Relaxed structures from a DFT study of one Ar atom on free-standing monolayer 1H-WS2 with two S vacancies, one in each face and as close as they can be

They can include metastable forms, forms that only their symmetry keeps from distorting, and reference structures, such as a clean host or a free molecule. Many lattices were held, and may come from another functional. Learned potentials proposed many of the starting structures, and made any amorphous part.

A sheet (52 S and 27 W atoms), relaxed in r2SCAN+rVV10:
79
Lattice="14.2861 8.2481 0 -14.2861 8.2481 0 0 0 17" pbc="T T F"
S -1.543 2.639 6.947
S 1.543 2.64 6.947
S -4.75 2.742 6.943
S 4.75 2.742 6.943
S -9.554 5.516 6.946
S -6.355 5.501 6.945
S -3.164 5.47 6.943
S 0 5.464 6.946
S 3.165 5.47 6.943
S 6.355 5.501 6.944
S 9.554 5.516 6.946
S -4.762 8.248 6.947
S -1.587 8.242 6.944
S 1.586 8.242 6.944
S 4.762 8.248 6.947
S -11.229 8.265 6.947
S -7.966 8.253 6.943
S 7.967 8.254 6.943
S 11.229 8.265 6.946
S -6.345 11.001 6.944
S -3.155 11.021 6.943
S 0 11.011 6.943
S 3.155 11.021 6.943
S 6.345 11.001 6.944
S -1.515 13.84 6.946
S 1.514 13.84 6.946
W -1.416 0.818 8.5
W 1.416 0.818 8.5
W -3.154 3.627 8.5
W 0 3.606 8.5
W 3.154 3.627 8.5
W -6.347 3.664 8.5
W 6.347 3.665 8.5
W -11.163 6.445 8.5
W -7.954 6.422 8.5
W -4.756 6.405 8.5
W -1.584 6.397 8.5
W 1.584 6.397 8.5
W 4.756 6.405 8.5
W 7.954 6.422 8.5
W 11.163 6.445 8.5
W -9.568 9.166 8.5
W -6.361 9.164 8.5
W -3.169 9.175 8.5
W 0 9.168 8.5
W 3.169 9.175 8.5
W 6.362 9.164 8.5
W 9.569 9.166 8.5
W -4.748 11.926 8.5
W 4.748 11.926 8.5
W -1.564 11.952 8.5
W 1.564 11.952 8.5
W -0.001 14.86 8.5
S -1.543 2.639 10.053
S 1.543 2.64 10.054
S -4.75 2.742 10.057
S 4.75 2.743 10.057
S -9.554 5.516 10.054
S -6.355 5.501 10.056
S -3.164 5.47 10.057
S 0 5.464 10.054
S 3.165 5.471 10.057
S 6.355 5.501 10.056
S 9.554 5.516 10.054
S -4.762 8.248 10.053
S -1.587 8.242 10.056
S 1.586 8.242 10.056
S 4.762 8.248 10.053
S -11.229 8.265 10.054
S -7.966 8.253 10.057
S 7.967 8.254 10.057
S 11.229 8.265 10.053
S -6.345 11.001 10.056
S -3.155 11.021 10.057
S 0 11.011 10.056
S 3.155 11.021 10.057
S 6.345 11.001 10.056
S -1.515 13.84 10.053
S 1.514 13.84 10.053

A sheet (1 Ar, 52 S and 27 W atoms), relaxed in r2SCAN+rVV10:
80
Lattice="14.2861 8.2481 0 -14.2861 8.2481 0 0 0 17" pbc="T T F"
S -1.543 2.645 5.693
S 1.543 2.645 5.694
S -4.75 2.747 5.692
S 4.75 2.747 5.692
S -9.554 5.521 5.695
S -6.354 5.506 5.694
S -3.164 5.475 5.693
S 0 5.469 5.695
S 3.165 5.475 5.693
S 6.355 5.506 5.694
S 9.554 5.521 5.695
S -1.586 8.247 5.694
S 1.587 8.247 5.694
S -11.228 8.269 5.693
S -7.966 8.259 5.692
S -4.762 8.253 5.696
S 4.762 8.253 5.696
S 7.967 8.258 5.692
S 11.229 8.269 5.693
S -6.344 11.006 5.694
S -3.154 11.025 5.693
S 0 11.016 5.693
S 3.155 11.025 5.692
S 6.345 11.006 5.694
S -1.514 13.844 5.693
S 1.515 13.844 5.693
W -1.416 0.822 7.245
W 1.417 0.822 7.245
W -3.153 3.63 7.249
W 0 3.61 7.248
W 3.154 3.63 7.249
W -6.346 3.669 7.249
W 6.347 3.669 7.249
W -7.954 6.426 7.249
W 7.955 6.427 7.249
W -11.164 6.45 7.248
W 11.164 6.45 7.248
W -9.57 9.171 7.249
W -6.361 9.169 7.25
W 6.362 9.169 7.25
W 9.57 9.171 7.248
W -4.747 11.931 7.25
W 4.748 11.931 7.249
W -1.563 11.958 7.249
W 1.563 11.958 7.249
W 0 14.866 7.245
W -4.756 6.41 7.25
W -1.584 6.401 7.25
W 1.584 6.401 7.25
W 4.756 6.41 7.25
W -3.169 9.18 7.25
W 0 9.172 7.25
W 3.17 9.18 7.25
S -1.542 2.642 8.801
S 1.543 2.642 8.801
S -4.749 2.747 8.806
S 4.75 2.747 8.806
S -9.555 5.521 8.803
S -6.355 5.506 8.805
S -3.164 5.474 8.807
S 0 5.468 8.804
S 3.165 5.474 8.807
S 6.356 5.506 8.806
S 9.556 5.521 8.803
S -1.586 8.247 8.806
S 1.587 8.247 8.806
S -11.231 8.27 8.801
S -7.967 8.258 8.807
S -4.762 8.253 8.804
S 4.763 8.253 8.804
S 7.968 8.258 8.807
S 11.231 8.27 8.801
S -6.344 11.006 8.805
S -3.154 11.026 8.807
S 0 11.017 8.807
S 3.155 11.027 8.807
S 6.345 11.006 8.805
S -1.513 13.847 8.802
S 1.513 13.847 8.802
Ar -0.034 0.087 11.308

A sheet (1 Ar, 52 S and 27 W atoms), relaxed in r2SCAN+rVV10:
80
Lattice="14.2861 8.2481 0 -14.2861 8.2481 0 0 0 17" pbc="T T F"
S -1.543 2.64 5.698
S 1.543 2.64 5.698
S -4.75 2.743 5.697
S 4.75 2.742 5.697
S -9.554 5.516 5.7
S -6.355 5.501 5.699
S -3.164 5.47 5.696
S 0 5.464 5.7
S 3.165 5.47 5.697
S 6.355 5.501 5.699
S 9.554 5.516 5.699
S -4.762 8.248 5.701
S -1.586 8.242 5.699
S 1.587 8.242 5.699
S 4.762 8.248 5.701
S -11.228 8.264 5.698
S -7.967 8.254 5.696
S 7.967 8.254 5.696
S 11.228 8.265 5.698
S -6.345 11.001 5.699
S -3.155 11.021 5.697
S 0 11.011 5.697
S 3.155 11.021 5.697
S 6.345 11.001 5.699
S -1.515 13.84 5.698
S 1.515 13.84 5.698
W -1.416 0.818 7.25
W 1.416 0.818 7.25
W 0 14.861 7.25
W -3.153 3.626 7.253
W 0 3.606 7.253
W 3.153 3.626 7.254
W -6.347 3.664 7.254
W 6.347 3.664 7.254
W -11.164 6.445 7.253
W -7.955 6.422 7.254
W -4.756 6.405 7.254
W -1.584 6.396 7.254
W 1.584 6.396 7.254
W 4.756 6.405 7.255
W 7.955 6.422 7.254
W 11.164 6.445 7.253
W -9.569 9.166 7.253
W -6.362 9.164 7.254
W -3.169 9.175 7.255
W 0 9.168 7.255
W 3.169 9.175 7.255
W 6.362 9.164 7.255
W 9.57 9.166 7.253
W -4.747 11.926 7.254
W 4.747 11.926 7.254
W -1.564 11.953 7.254
W 1.564 11.953 7.254
S -1.542 2.637 8.806
S 1.542 2.637 8.806
S -4.749 2.742 8.811
S 4.749 2.742 8.811
S -9.555 5.517 8.808
S -6.355 5.501 8.81
S -3.164 5.469 8.812
S 0 5.463 8.808
S 3.164 5.469 8.812
S 6.355 5.501 8.81
S 9.555 5.517 8.808
S -4.762 8.248 8.808
S -1.586 8.242 8.81
S 1.587 8.242 8.811
S 4.762 8.248 8.808
S -11.231 8.265 8.806
S -7.968 8.254 8.812
S 7.968 8.254 8.812
S 11.231 8.265 8.806
S -6.344 11.001 8.81
S -3.155 11.021 8.812
S 0 11.012 8.811
S 3.155 11.021 8.812
S 6.345 11.001 8.81
S -1.513 13.842 8.806
S 1.513 13.842 8.806
Ar -0.003 0.015 11.303
